Relaxed structures: I41/amd HfSiO4(101) on R-3m MgB9N(01-15)

2 cells of HfSiO4(101) on 1 of MgB9N(01-15), with [1-1-1] along [2-1-10]; the film is strained by +1.0% and −3.6% in the plane and +1.5% along its normal. The learned potential PET-MAD placed the film on the substrate, for up to three pairs of terminations. DFT then relaxed up to 6 Å on each side of the interface, with the rest of the substrate held and the rest of the film rigid, and the same atoms of each slab alone.

The interface (108 B, 20 Hf, 12 Mg, 12 N, 80 O and 20 Si atoms), relaxed in r2SCAN+rVV10:
252
Lattice="5.4759 0 0 -2.7379 10.3321 0 0 0 53.76" pbc="T T F"
Mg -0.567 3.257 6.761
B -0.041 5.476 6.849
B -1.891 7.983 7.298
B 1.86 7.984 7.268
B -1.345 9.636 7.435
B 1.313 9.641 7.423
B -0.009 0.32 7.534
B 0.856 6.698 7.605
B -0.888 6.709 7.654
B 2.77 2.631 7.855
N -0.016 10.075 7.927
N -0.002 1.68 8.074
B 0.882 5.038 8.204
B -0.893 5.066 8.266
B 2.709 9.051 8.308
B 2.73 1.074 8.645
B 1.301 2.121 8.699
B 4.187 2.083 8.766
B 1.854 3.809 8.774
B 3.622 3.812 8.818
B 0.014 6.202 9.127
Mg 2.711 6.499 9.255
Mg 0.001 8.571 9.44
B 2.726 9.191 9.937
B 3.611 1.246 10.237
B 1.841 1.26 10.216
B 1.284 2.971 10.29
B 4.187 2.96 10.319
B 2.729 4.009 10.371
B 0.864 0.031 10.831
B 4.593 0.02 10.847
B 0.006 6.266 10.857
N 0.001 3.312 11.034
N 2.737 5.36 11.055
B 2.728 2.427 11.203
B -1.86 8.665 11.298
B 1.858 8.659 11.305
B 0 4.661 11.729
B -1.455 5.718 11.778
B 1.455 5.718 11.778
B -0.885 7.414 11.861
B 0.885 7.414 11.861
B 2.738 9.81 12.238
Mg 2.738 0.009 12.5
Mg 0 1.966 12.63
B 2.738 2.497 12.891
B -0.885 4.893 13.269
B 0.885 4.893 13.269
B -1.455 6.589 13.351
B 1.455 6.589 13.351
B 0 7.645 13.401
B 1.867 3.651 13.864
B 3.609 3.651 13.864
B 2.738 9.869 13.927
N 2.738 6.937 14.089
N 0 8.998 14.095
B 1.867 1.951 14.32
B 3.609 1.951 14.32
B 0 6.065 14.256
B 2.738 8.289 14.783
B -1.283 9.346 14.832
B 1.283 9.346 14.832
B 0.885 0.71 14.915
B 4.591 0.71 14.915
B 2.738 3.106 15.292
Mg 0 3.636 15.554
Mg 2.738 5.594 15.684
B 0 6.124 15.946
B -1.853 8.52 16.323
B 1.853 8.52 16.323
B -1.283 10.217 16.406
B 1.283 10.217 16.406
B 0 0.941 16.455
B -0.871 7.279 16.918
B 0.871 7.279 16.918
B 2.738 3.165 16.982
N 2.738 0.232 17.143
N 0 2.293 17.149
B 2.738 9.693 17.31
B -0.871 5.579 17.375
B 0.871 5.579 17.375
B 2.738 1.585 17.837
B 1.283 2.641 17.886
B 4.193 2.641 17.886
B 1.853 4.337 17.969
B 3.623 4.337 17.969
B 0 6.734 18.346
Mg 2.738 7.264 18.608
Mg 0 9.221 18.738
B 2.738 9.752 19
B 1.853 1.816 19.377
B 3.623 1.816 19.377
B 1.283 3.512 19.46
B 4.193 3.512 19.46
B 2.738 4.569 19.509
B 0.882 0.566 19.938
B 4.602 0.568 19.951
B 0.006 6.8 20.046
N 0.001 3.873 20.194
N 2.741 5.922 20.214
B 2.733 3.003 20.391
B -1.85 9.189 20.384
B 1.866 9.186 20.387
B 0.001 5.225 20.889
B -1.449 6.264 20.95
B 1.461 6.269 20.959
B -0.877 7.971 21.027
B 0.894 7.972 21.032
B -2.72 10.327 21.302
Mg 2.738 0.776 21.716
Mg -0.014 2.984 22.137
B 2.7 3.104 22.111
B -0.889 5.443 22.452
B 0.882 5.454 22.459
B -1.426 7.127 22.522
B 1.438 7.128 22.552
B 0.003 8.186 22.588
B -0.022 0.196 22.894
B 3.595 4.239 23.073
B 1.863 4.268 23.1
N 2.755 7.605 23.175
N -0.027 9.538 23.331
B 1.839 2.543 23.521
B 0.021 6.586 23.493
B 2.662 8.973 23.503
B 3.585 2.557 23.551
B 1.297 10.023 23.833
B -1.302 10.093 23.753
B 4.592 1.28 23.942
B 0.816 1.307 23.956
B 2.7 3.703 24.478
Mg -1.489 7.415 25.13
Hf 1.023 5.659 25.821
O 2.621 4.096 25.886
Hf 5.334 0.503 26.129
O -1.495 9.203 26.159
O 2.707 6.763 26.436
O 4.136 2.03 26.483
O 0.04 7.287 26.457
O 1.422 1.702 26.618
O -0.363 4.506 26.576
Si 3.857 3.515 26.887
O 1.105 9.674 27.023
Si -0.213 8.765 27.058
O 1.389 5.665 28.126
Si 2.618 6.72 28.082
Si 1.31 1.616 28.196
O 0.112 0.547 28.353
O 3.706 3.666 28.521
O -0.431 8.766 28.669
O -1.502 6.274 28.866
O 2.351 8.077 28.93
O 2.638 1.145 28.998
O 1.008 2.991 28.993
Hf -0.055 4.781 29.278
Hf 1.327 9.929 29.283
Hf 2.779 2.795 30.381
Hf -1.349 7.956 30.377
O 4.292 1.341 30.735
O 1.672 4.558 30.718
O 0.178 6.484 30.694
O -2.462 9.69 30.752
O -1.016 4.069 30.988
O 0.353 9.222 30.998
Si 0.098 0.772 31.519
O 1.401 1.709 31.497
Si 1.467 5.938 31.519
O 2.77 6.875 31.497
O 3.053 3.023 32.636
Si 4.358 3.956 32.615
O -1.054 8.189 32.636
Si 0.251 9.122 32.615
O -0.017 0.674 33.139
O 1.352 5.84 33.139
O 2.766 0.15 33.448
O 0.18 3.416 33.42
O -1.341 5.316 33.448
O 1.548 8.582 33.42
Hf 1.684 1.946 33.739
Hf 3.053 7.112 33.739
Hf 0.396 5.121 34.873
Hf 1.765 10.287 34.873
O 3.421 1.751 35.162
O 1.898 3.65 35.192
O -0.686 6.917 35.162
O -2.209 8.816 35.192
O 0.73 1.224 35.472
O 2.099 6.39 35.472
Si 3.196 3.11 35.996
O -0.977 4.047 35.974
Si -0.91 8.276 35.996
O 0.392 9.213 35.974
O 4.782 0.195 37.113
Si 0.612 1.128 37.092
O 0.675 5.361 37.113
Si 1.981 6.294 37.092
O 3.081 3.013 37.616
O -1.026 8.179 37.616
O 1.909 0.588 37.898
O 0.388 2.488 37.925
O 3.278 5.754 37.898
O 1.757 7.654 37.925
Hf -0.694 4.284 38.217
Hf 0.675 9.45 38.217
Hf 2.125 2.293 39.351
Hf 3.494 7.459 39.351
O 1.044 4.09 39.639
O 2.412 9.256 39.639
O 3.627 0.823 39.669
O -0.48 5.989 39.669
O 3.828 3.562 39.95
O -0.278 8.728 39.95
Si 4.926 0.282 40.473
O 0.753 1.219 40.451
Si 0.819 5.449 40.473
O 2.122 6.385 40.451
O 2.405 2.533 41.591
Si 3.71 3.466 41.57
O -1.702 7.699 41.591
Si -0.397 8.632 41.57
O 4.81 0.185 42.093
O 0.703 5.351 42.093
O -0.477 2.92 42.364
O 3.501 4.855 42.358
O 0.892 8.086 42.364
O -0.606 10.021 42.358
Hf 1.021 1.452 42.704
Hf 2.39 6.619 42.704
Hf -0.212 4.68 43.821
Hf 1.156 9.846 43.821
O 2.755 1.25 44.075
O 1.231 3.184 44.076
O -1.352 6.416 44.075
O 2.6 8.35 44.076
O 0.073 0.779 44.549
O 1.442 5.945 44.549
O 3.783 3.589 44.797
O -0.324 8.755 44.797
Si 2.475 2.593 44.905
Si -1.632 7.759 44.905
O 0.005 4.863 46.148
O 1.374 10.029 46.148
Si -0.049 0.697 46.238
Si 1.32 5.863 46.238
O 2.369 2.5 46.48
O -1.738 7.666 46.48
Hf 3.95 3.732 46.825
Hf -0.157 8.898 46.825
O -0.449 2.058 46.997
O 2.555 5.158 46.989
O 0.92 7.224 46.997
O -1.552 10.324 46.989

The strained slab of I41/amd HfSiO4(101) alone (20 Hf, 80 O and 20 Si atoms), relaxed in r2SCAN+rVV10:
120
Lattice="5.4759 0 0 -2.7379 10.3321 0 0 0 34.56" pbc="T T F"
O 4.304 2.144 6.817
O 2.673 4.212 6.828
O 0.197 7.31 6.817
O -1.434 9.377 6.828
Hf -0.095 0.468 6.994
Hf 1.274 5.634 6.994
O 1.482 1.7 7.345
O 2.851 6.866 7.345
Si 3.908 3.505 7.585
Si -0.199 8.671 7.585
O -0.254 4.505 7.672
O 1.115 9.671 7.671
Si 1.378 1.606 8.922
Si 2.747 6.772 8.922
O 0.07 0.609 9.021
O 1.439 5.775 9.021
O 3.779 3.419 9.268
O -0.328 8.585 9.268
O 2.622 1.014 9.749
O 1.097 2.95 9.749
O -1.485 6.181 9.749
O 2.466 8.116 9.749
Hf -0.035 4.689 10.006
Hf 1.334 9.855 10.006
Hf 2.834 2.747 11.124
Hf -1.273 7.913 11.124
O 4.334 1.28 11.46
O 1.725 4.513 11.463
O 0.227 6.446 11.46
O -2.381 9.679 11.463
O -0.963 4.013 11.723
O 0.406 9.179 11.723
O 1.454 1.672 12.233
O 2.823 6.838 12.233
Si 0.151 0.736 12.255
Si 1.52 5.902 12.255
O 3.106 2.986 13.373
Si 4.411 3.92 13.352
O -1.001 8.152 13.373
Si 0.304 9.085 13.352
O 0.036 0.638 13.876
O 1.405 5.804 13.876
O 2.819 0.114 14.185
O 0.232 3.379 14.157
O -1.288 5.28 14.185
O 1.601 8.545 14.157
Hf 1.737 1.91 14.476
Hf 3.106 7.075 14.476
Hf 0.449 5.085 15.61
Hf 1.818 10.251 15.61
O 3.474 1.715 15.898
O 1.951 3.614 15.929
O -0.633 6.881 15.898
O -2.156 8.78 15.929
O 0.783 1.187 16.209
O 2.152 6.353 16.209
Si 3.249 3.074 16.733
O -0.924 4.011 16.711
Si -0.858 8.24 16.733
O 0.445 9.177 16.711
O 4.835 0.159 17.85
Si 0.664 1.092 17.829
O 0.728 5.325 17.85
Si 2.034 6.258 17.829
O 3.134 2.976 18.353
O -0.973 8.142 18.353
O 1.961 0.551 18.634
O 3.33 5.718 18.634
O 0.441 2.452 18.662
O 1.81 7.618 18.662
Hf -0.641 4.248 18.953
Hf 0.728 9.414 18.953
Hf 2.178 2.257 20.087
Hf -1.929 7.423 20.087
O 3.68 0.786 20.406
O 1.096 4.053 20.376
O -0.427 5.952 20.406
O 2.465 9.219 20.376
O 3.881 3.526 20.686
O -0.226 8.691 20.686
Si 4.978 0.246 21.21
O 0.805 1.183 21.188
Si 0.872 5.412 21.21
O 2.174 6.349 21.188
O 2.457 2.497 22.327
Si 3.763 3.43 22.306
O -1.65 7.663 22.327
Si -0.344 8.596 22.306
O 4.863 0.148 22.83
O 0.756 5.314 22.83
O -0.424 2.884 23.101
O 3.553 4.819 23.095
O 0.945 8.05 23.101
O -0.554 9.985 23.095
Hf 1.074 1.416 23.441
Hf 2.443 6.582 23.441
Hf -0.16 4.643 24.557
Hf 1.209 9.809 24.557
O 2.808 1.213 24.812
O 1.284 3.147 24.812
O -1.299 6.379 24.812
O 2.653 8.314 24.812
O 0.126 0.743 25.286
O 1.495 5.909 25.286
O 3.836 3.553 25.534
O -0.271 8.719 25.534
Si 2.528 2.557 25.642
Si -1.579 7.723 25.642
O 0.058 4.827 26.885
O 1.427 9.993 26.885
Si 0.004 0.661 26.974
Si 1.373 5.827 26.974
O 2.422 2.463 27.217
O -1.685 7.629 27.217
Hf 4.003 3.696 27.561
Hf -0.104 8.862 27.561
O -0.396 2.022 27.733
O 2.608 5.122 27.725
O 0.973 7.188 27.733
O -1.499 10.288 27.725

The interface (108 B, 20 Hf, 12 Mg, 12 N, 80 O and 20 Si atoms), relaxed in r2SCAN+rVV10:
252
Lattice="5.4759 0 0 -2.7379 10.3321 0 0 0 53.76" pbc="T T F"
Mg 2.738 5.805 6.75
B -0.011 5.584 6.989
B -1.889 8.007 7.373
B 1.888 8.005 7.369
B -1.332 9.628 7.521
B 1.326 9.626 7.524
B 0.002 0.324 7.666
B -0.867 6.78 7.87
B 0.862 6.778 7.858
N -0.001 10.081 8.018
B 2.737 2.641 8.083
N -0.001 1.611 8.251
B -0.869 5.066 8.346
B 0.869 5.067 8.339
B 2.732 9.067 8.434
B 2.737 1.072 8.761
B 1.276 2.125 8.827
B 4.197 2.125 8.825
B 1.84 3.83 8.902
B 3.637 3.829 8.905
B 0.002 6.211 9.282
Mg 0.012 8.635 9.592
Mg 2.741 6.781 9.658
B 2.736 9.203 10.057
B 1.849 1.264 10.337
B 3.623 1.263 10.338
B 1.282 2.975 10.419
B 4.193 2.974 10.419
B 2.736 4.027 10.476
B 0.874 0.033 10.965
B 4.599 0.03 10.967
B 0.001 6.258 11
N 0 3.318 11.153
N 2.738 5.366 11.185
B 2.737 2.442 11.313
B -1.855 8.671 11.429
B 1.856 8.669 11.43
B 0 4.661 11.861
B -1.455 5.718 11.91
B 1.455 5.718 11.91
B -0.885 7.414 11.993
B 0.885 7.414 11.993
B 2.738 9.81 12.37
Mg 2.738 0.009 12.632
Mg 0 1.966 12.762
B 2.738 2.497 13.024
B -0.885 4.893 13.401
B 0.885 4.893 13.401
B -1.455 6.589 13.484
B 1.455 6.589 13.484
B 0 7.645 13.533
B 1.867 3.651 13.996
B 3.609 3.651 13.996
B 2.738 9.869 14.06
N 2.738 6.937 14.221
N 0 8.998 14.227
B 0 6.065 14.388
B 1.867 1.951 14.452
B 3.609 1.951 14.452
B 2.738 8.289 14.915
B 0.885 0.71 15.047
B 4.591 0.71 15.047
B -1.283 9.346 14.964
B 1.283 9.346 14.964
B 2.738 3.106 15.425
Mg 0 3.636 15.686
Mg 2.738 5.594 15.816
B 0 6.124 16.078
B -1.853 8.52 16.455
B 1.853 8.52 16.455
B -1.283 10.217 16.538
B 1.283 10.217 16.538
B 0 0.941 16.587
B 2.738 3.165 17.114
B -0.871 7.279 17.05
B 0.871 7.279 17.05
N 2.738 0.232 17.275
N 0 2.293 17.282
B 2.738 9.693 17.443
B -0.871 5.579 17.507
B 0.871 5.579 17.507
B 2.738 1.585 17.969
B 1.283 2.641 18.019
B 4.193 2.641 18.019
B 1.853 4.337 18.102
B 3.623 4.337 18.102
B 0 6.734 18.479
Mg 2.738 7.264 18.741
Mg 0 9.221 18.87
B 2.738 9.752 19.132
B 1.853 1.816 19.509
B 3.623 1.816 19.509
B 1.283 3.512 19.592
B 4.193 3.512 19.592
B 2.738 4.569 19.642
B 0.877 0.564 20.087
B 4.605 0.567 20.101
B -0.002 6.783 20.176
N 0 3.865 20.33
N 2.733 5.915 20.346
B 2.735 2.997 20.511
B -1.858 9.179 20.51
B 1.859 9.187 20.529
B -0.001 5.212 21.045
B -1.458 6.26 21.08
B 1.45 6.261 21.09
B -0.89 7.958 21.146
B 0.878 7.962 21.155
B -2.711 10.301 21.472
Mg 2.737 0.68 21.8
Mg 0.009 2.628 22.005
B 2.713 3.077 22.222
B -0.892 5.456 22.59
B 0.881 5.465 22.612
B -1.461 7.131 22.655
B 1.429 7.132 22.671
B -0.02 8.178 22.702
B 0.024 0.103 23.103
B 1.887 4.245 23.207
B 3.615 4.232 23.189
N 2.724 7.611 23.257
N -0.016 9.538 23.427
B 1.834 2.521 23.619
B 3.624 2.516 23.586
B -0.035 6.645 23.62
B 2.682 8.904 23.721
B 1.276 10.023 23.927
B 4.629 1.251 23.993
B -1.276 10.051 23.953
B 0.848 1.276 24.127
B 2.769 3.649 24.58
Mg 0.228 4.431 24.945
O 2.83 3.709 26.023
Hf -0.157 7.257 26.025
Hf 3.967 1.721 26.117
O -1.29 8.902 26.069
O 1.177 5.615 26.244
O -0.022 3.197 26.49
O 1.442 8.316 26.569
O 5.213 0.426 26.771
O 3.851 6.023 26.759
Si 2.538 5.102 26.917
O 2.386 0.872 27.005
Si -1.583 10.138 27.059
Si -0.072 3.112 28.122
Si 1.33 8.249 28.168
O 4.045 2.258 28.273
O 0.002 7.326 28.282
O 2.508 4.906 28.539
O -1.517 9.94 28.694
O 1.192 2.51 28.941
O -0.203 4.515 28.912
O 2.596 7.646 28.975
O 1.167 9.636 28.985
Hf 2.736 1.044 29.288
Hf -1.365 6.227 29.294
Hf 1.45 4.234 30.376
Hf 2.83 9.406 30.406
O 4.46 0.857 30.726
O 2.933 2.775 30.743
O 0.347 6.008 30.737
O -1.176 7.923 30.758
O 1.771 0.36 31.013
O 3.135 5.499 30.995
Si 4.241 2.236 31.53
O 0.068 3.172 31.508
Si 0.134 7.402 31.53
O 1.437 8.338 31.508
Si 1.656 0.253 32.626
O 1.72 4.486 32.647
Si 3.025 5.42 32.626
O -2.387 9.652 32.647
O 4.125 2.138 33.15
O 0.018 7.304 33.15
O -1.154 4.879 33.432
O 0.215 10.045 33.432
O 1.432 1.614 33.459
O 2.801 6.78 33.459
Hf 0.351 3.409 33.75
Hf 1.72 8.575 33.75
Hf 3.17 1.419 34.885
Hf -0.937 6.585 34.885
O 2.088 3.215 35.173
O 0.565 5.114 35.203
O -2.019 8.381 35.173
O 1.933 10.28 35.203
O -0.603 2.687 35.484
O 0.766 7.853 35.484
O 1.797 0.344 35.985
Si 1.863 4.574 36.007
O 3.166 5.511 35.985
Si -2.244 9.74 36.007
O 3.449 1.659 37.124
Si 4.754 2.592 37.103
O -0.658 6.825 37.124
Si 0.647 7.758 37.103
O 1.748 4.476 37.627
O -2.359 9.642 37.627
O 0.575 2.051 37.909
O -0.945 3.952 37.937
O 1.944 7.218 37.909
O 0.424 9.118 37.937
Hf 2.08 0.582 38.227
Hf 3.449 5.748 38.227
Hf 0.792 3.757 39.362
Hf 2.161 8.923 39.362
O 3.817 0.387 39.65
O 2.294 2.286 39.68
O -0.29 5.553 39.65
O -1.813 7.452 39.68
O 2.495 5.026 39.961
O -1.612 10.191 39.961
Si 3.592 1.746 40.484
O -0.581 2.683 40.462
Si -0.515 6.912 40.484
O 0.788 7.849 40.462
O 1.071 3.997 41.602
Si 2.376 4.93 41.581
O 2.44 9.163 41.602
Si -1.731 10.096 41.581
O 3.477 1.649 42.104
O -0.63 6.815 42.104
O 0.798 1.152 42.37
O 3.666 4.384 42.375
O 2.167 6.319 42.37
O -0.441 9.55 42.375
Hf -0.313 2.916 42.715
Hf 1.056 8.082 42.715
Hf 2.561 0.977 43.832
Hf -1.546 6.143 43.832
O 1.421 2.713 44.086
O -0.102 4.648 44.087
O 2.79 7.879 44.086
O 1.267 9.814 44.087
O 4.215 2.243 44.56
O 0.108 7.409 44.56
O 2.45 5.053 44.809
O -1.657 10.219 44.809
Si 1.141 4.057 44.916
Si 2.51 9.223 44.916
O 2.779 1.161 46.159
Si 4.093 2.161 46.249
O -1.328 6.327 46.159
Si -0.013 7.327 46.249
O 1.036 3.963 46.491
O 2.405 9.129 46.491
Hf 1.248 0.03 46.836
Hf 2.616 5.196 46.836
O -0.147 1.456 47
O 3.694 3.522 47.008
O 1.222 6.622 47
O -0.413 8.688 47.008

The interface (108 B, 20 Hf, 12 Mg, 12 N, 80 O and 20 Si atoms), relaxed in r2SCAN+rVV10:
252
Lattice="5.4759 0 0 -2.7379 10.3321 0 0 0 53.76" pbc="T T F"
B 2.738 2.757 6.573
N 0.001 1.923 6.682
B 2.737 1.238 7.192
B 1.237 2.193 7.237
B 4.237 2.191 7.231
B -0.856 5.292 7.225
B 0.859 5.289 7.218
B 1.834 3.972 7.391
B 3.644 3.973 7.397
B 0.004 6.573 7.609
Mg -0.033 9.169 7.822
Mg 2.728 6.858 8.046
B 2.743 9.163 8.407
B 1.838 1.294 8.731
B 3.637 1.291 8.73
B 1.284 3.019 8.876
B 4.192 3.017 8.874
B 2.737 4.059 8.954
B 0.864 0.037 9.305
B 4.61 0.031 9.3
B -0.001 6.276 9.402
N 0 3.339 9.6
B 2.738 2.456 9.743
N 2.738 5.391 9.651
B -1.851 8.69 9.829
B 1.854 8.688 9.819
B 0 4.695 10.272
B -1.45 5.746 10.333
B 1.45 5.745 10.333
B -0.887 7.446 10.403
B 0.89 7.446 10.401
B 2.737 9.849 10.754
Mg 0.002 10.316 11.034
Mg 0.005 1.968 11.175
B 2.738 2.497 11.432
B -0.885 4.893 11.81
B 0.885 4.893 11.81
B -1.455 6.589 11.892
B 1.455 6.589 11.892
B 0 7.645 11.942
B 1.867 3.651 12.404
B 3.609 3.651 12.404
B 2.738 9.869 12.469
N 2.738 6.937 12.63
N 0 8.998 12.636
B 0 6.065 12.797
B 1.867 1.951 12.861
B 3.609 1.951 12.861
B 2.738 8.289 13.324
B -1.283 9.346 13.373
B 1.283 9.346 13.373
B 0.885 0.71 13.456
B 4.591 0.71 13.456
B 2.738 3.106 13.833
Mg 0 3.636 14.095
Mg 2.738 5.594 14.225
B 0 6.124 14.487
B -1.853 8.52 14.864
B 1.853 8.52 14.864
B -1.283 10.217 14.947
B 1.283 10.217 14.947
B 0 0.941 14.996
B 2.738 3.165 15.523
B -0.871 7.279 15.459
B 0.871 7.279 15.459
N 2.738 0.232 15.684
N 0 2.293 15.69
B -0.871 5.579 15.915
B 0.871 5.579 15.915
B 2.738 9.693 15.851
B 2.738 1.585 16.378
B 1.283 2.641 16.427
B 4.193 2.641 16.427
B 1.853 4.337 16.51
B 3.623 4.337 16.51
B 0 6.734 16.887
Mg 2.738 7.264 17.149
Mg 0 9.221 17.279
B 2.738 9.752 17.541
B 1.853 1.816 17.918
B 3.623 1.816 17.918
B 1.283 3.512 18.001
B 4.193 3.512 18.001
B 2.738 4.569 18.05
B 0.871 0.574 18.513
B 4.604 0.574 18.513
B 0 6.792 18.577
N 0 3.86 18.738
N 2.738 5.921 18.744
B 2.738 2.989 18.906
B -1.867 9.207 18.97
B 1.867 9.207 18.97
B 0 5.212 19.432
B -1.455 6.269 19.482
B 1.455 6.269 19.482
B -0.885 7.965 19.564
B 0.885 7.965 19.564
B 0 0.055 19.916
Mg 2.741 0.637 20.174
Mg -0.007 2.766 20.54
B 2.742 3.03 20.62
B -0.888 5.435 21.004
B 0.881 5.439 21
B -1.447 7.14 21.038
B 1.454 7.128 21.052
B 0.003 8.196 21.087
B 0.01 0.1 21.578
B 1.845 4.187 21.559
B 3.616 4.184 21.591
N 2.746 7.481 21.736
N 0.013 9.565 21.729
B 1.859 2.501 22.046
B -0.005 6.655 22.03
B 3.611 2.503 22.068
B 2.763 8.834 22.38
B 1.3 9.885 22.444
B -1.271 9.897 22.451
B 0.885 1.245 22.59
B 4.608 1.247 22.598
B 2.699 3.662 22.977
Mg 2.986 5.965 23.199
B -0.174 6.591 23.886
B -1.845 9.004 23.886
B 1.865 8.967 23.892
B 3.987 0.359 24.018
B 0.941 7.633 24.039
B 1.491 0.391 24.058
B -0.017 1.377 24.139
N 2.753 0.784 24.73
B -0.931 7.919 24.701
B 2.788 10.083 24.893
Mg 1.559 2.826 25.165
O -0.847 8.117 26.168
Hf 4.108 1.273 26.291
Hf 0.264 6.261 26.299
O 1.565 4.796 26.369
O -2.578 10.015 26.376
O 3.138 2.956 26.503
O 0.436 2.401 26.826
O 1.792 7.507 26.821
Si -1.258 9.418 27.15
Si 2.858 4.344 27.23
O -1.351 5.339 27.154
O 2.77 0.04 27.318
Si 0.263 2.314 28.407
Si 1.629 7.477 28.416
O 4.438 1.358 28.486
O 0.314 6.534 28.481
O -1.458 9.235 28.759
O 2.716 4.233 28.854
O 1.526 1.751 29.249
O 0.026 3.7 29.208
O 1.375 8.842 29.233
O 2.877 6.903 29.265
Hf 3.022 0.281 29.503
Hf -1.081 5.466 29.536
Hf 1.745 3.478 30.638
Hf 3.101 8.641 30.632
O 4.746 0.085 30.962
O 3.249 2.022 30.97
O 0.641 5.251 30.97
O -0.859 7.185 30.97
O 3.435 4.751 31.243
O -0.685 9.91 31.227
O 0.366 2.408 31.743
O 1.735 7.574 31.743
Si 4.539 1.471 31.765
Si 0.432 6.637 31.765
O 2.018 3.722 32.882
Si 3.323 4.655 32.861
O -2.089 8.888 32.882
Si -0.784 9.821 32.861
O 4.423 1.374 33.385
O 0.316 6.54 33.385
O 1.73 0.85 33.694
O -0.856 4.115 33.667
O 3.099 6.016 33.694
O 0.513 9.281 33.667
Hf 0.648 2.645 33.985
Hf 2.017 7.811 33.985
Hf 3.468 0.654 35.12
Hf -0.639 5.82 35.12
O 2.386 2.451 35.408
O 0.862 4.35 35.438
O -1.721 7.617 35.408
O 2.231 9.516 35.438
O -0.305 1.923 35.719
O 1.064 7.089 35.719
Si 2.161 3.809 36.242
O 3.464 4.746 36.22
Si -1.946 8.976 36.242
O -0.643 9.912 36.22
Si -0.424 1.827 37.338
Si 0.945 6.993 37.338
O 3.747 0.894 37.359
O -0.36 6.06 37.359
O 2.046 3.712 37.862
O -2.061 8.878 37.862
O 0.873 1.287 38.144
O 2.242 6.453 38.144
O -0.647 3.188 38.172
O 0.722 8.354 38.172
Hf 3.747 4.983 38.463
Hf -0.36 10.149 38.463
Hf 1.09 2.993 39.597
Hf 2.459 8.159 39.597
O 2.591 1.522 39.915
O 0.008 4.789 39.885
O -1.515 6.688 39.915
O 1.377 9.955 39.885
O 2.793 4.261 40.196
O -1.314 9.427 40.196
Si 3.89 0.982 40.719
O -0.283 1.918 40.697
Si -0.217 6.148 40.719
O 1.086 7.085 40.697
O 1.369 3.233 41.837
Si 2.674 4.166 41.816
O 2.738 8.399 41.837
Si -1.433 9.332 41.816
O 3.775 0.884 42.34
O -0.332 6.05 42.34
O 1.096 0.388 42.605
O 3.963 3.62 42.61
O 2.465 5.554 42.605
O -0.143 8.786 42.61
Hf -0.015 2.152 42.95
Hf 1.354 7.318 42.95
Hf 2.859 0.213 44.067
Hf -1.248 5.379 44.067
O 1.719 1.949 44.321
O 0.196 3.883 44.322
O 3.088 7.115 44.321
O 1.564 9.049 44.322
O 4.513 1.478 44.795
O 0.406 6.644 44.795
O 2.747 4.288 45.044
O -1.36 9.454 45.044
Si 1.439 3.293 45.151
Si 2.808 8.459 45.151
O 3.077 0.397 46.394
O -1.03 5.563 46.394
Si 4.391 1.397 46.484
Si 0.284 6.563 46.484
O 1.333 3.199 46.726
O 2.703 8.365 46.726
Hf 2.914 4.432 47.071
Hf -1.192 9.598 47.071
O 0.151 0.691 47.235
O 3.991 2.757 47.243
O 1.52 5.857 47.235
O -0.115 7.923 47.243
